Relaxed crystal structures

EuMg2Ge2 (P4/mmm), relaxed in r2SCAN:
{"group": "P4/mmm", "cell": {"a": 4.336, "c": 5.949}, "sites": [["Eu", "1a", 0, 0, 0], ["Mg", "2e", 0, 0.5, 0.5], ["Ge", "2h", 0.5, 0.5, 0.2032]]}

BaMg2As2 (Pnma), relaxed in r2SCAN:
{"group": "Pnma", "cell": {"a": 10.612, "b": 4.392, "c": 11.273}, "sites": [["Ba", "4c", 0.2531, 0.25, 0.3205], ["Mg", "4c", 0.0456, 0.25, 0.604], ["Mg", "4c", 0.0925, 0.25, 0.0509], ["As", "4c", 0.4867, 0.25, 0.6653], ["As", "4c", 0.3392, 0.25, 0.0317]]}
